Relaxed structures: Fm-3m Rh(111) on Pmmn Cu3Sn(100)

4 cells of Rh(111) on 1 of Cu3Sn(100), with [1-21] along [001]; the film is strained by +2.4% and +1.7% in the plane and −0.9% along its normal. The learned potential PET-MAD placed the film on the substrate, for up to three pairs of terminations. DFT then relaxed up to 6 Å on each side of the interface, with the rest of the substrate held and the rest of the film rigid, and the same atoms of each slab alone.

The interface (Cu18Rh24Sn6), relaxed in r2SCAN+rVV10:
48
Lattice="4.7566 0 0 0 5.4595 0 0 0 38.4" pbc="T T F"
Sn 3.991 2.734 7.329
Cu 3.821 0.003 7.666
Cu 1.628 1.413 7.664
Cu 1.627 4.05 7.665
Sn 0.779 0.002 9.729
Cu 3.153 1.422 9.72
Cu 0.868 2.732 9.735
Cu 3.155 4.039 9.719
Cu 3.798 0 11.835
Cu 1.64 1.387 11.851
Sn 4.007 2.73 11.891
Cu 1.639 4.073 11.851
Sn 0.735 0.001 13.986
Cu 3.109 1.331 13.996
Cu 0.963 2.73 14.004
Cu 3.109 4.13 13.996
Cu 3.816 0.001 16.149
Cu 1.634 1.373 16.134
Sn 3.99 2.731 16.118
Cu 1.634 4.089 16.134
Sn 0.772 0.002 18.27
Cu 3.137 1.421 18.266
Cu 0.853 2.732 18.259
Cu 3.137 4.042 18.266
Rh 3.92 0.002 20.392
Rh 1.587 1.393 20.409
Rh 3.968 2.732 20.396
Rh 1.587 4.071 20.409
Rh 0.778 0.002 22.546
Rh 3.163 1.371 22.548
Rh 3.163 4.093 22.548
Rh 0.774 2.732 22.558
Rh 2.357 0.002 24.693
Rh 4.737 1.366 24.701
Rh 2.356 2.732 24.701
Rh 4.737 4.098 24.701
Rh 3.942 0.003 26.874
Rh 1.563 1.368 26.874
Rh 3.942 2.733 26.874
Rh 1.563 4.098 26.874
Rh 3.143 1.363 29.018
Rh 0.764 2.728 29.018
Rh 3.143 4.093 29.018
Rh 0.764 5.458 29.018
Rh 4.728 1.363 31.124
Rh 2.349 2.728 31.124
Rh 4.728 4.093 31.124
Rh 2.349 5.458 31.124

The strained slab of Fm-3m Rh(111) alone (Rh24), relaxed in r2SCAN+rVV10:
24
Lattice="4.7566 0 0 0 5.4595 0 0 0 24" pbc="T T F"
Rh 3.955 0.003 6.659
Rh 1.577 1.368 6.659
Rh 3.955 2.733 6.659
Rh 1.577 4.098 6.659
Rh 0.779 0.003 8.764
Rh 3.157 1.368 8.764
Rh 0.779 2.733 8.764
Rh 3.157 4.098 8.764
Rh 2.361 0.005 10.908
Rh 4.739 1.37 10.908
Rh 2.361 2.734 10.908
Rh 4.739 4.099 10.908
Rh 3.946 0.006 13.091
Rh 1.568 1.371 13.091
Rh 3.946 2.736 13.091
Rh 1.568 4.101 13.091
Rh 0.769 0.001 15.236
Rh 3.147 1.366 15.236
Rh 0.769 2.731 15.236
Rh 3.147 4.096 15.236
Rh 2.354 0.001 17.341
Rh 4.732 1.366 17.341
Rh 2.354 2.731 17.341
Rh 4.732 4.096 17.341
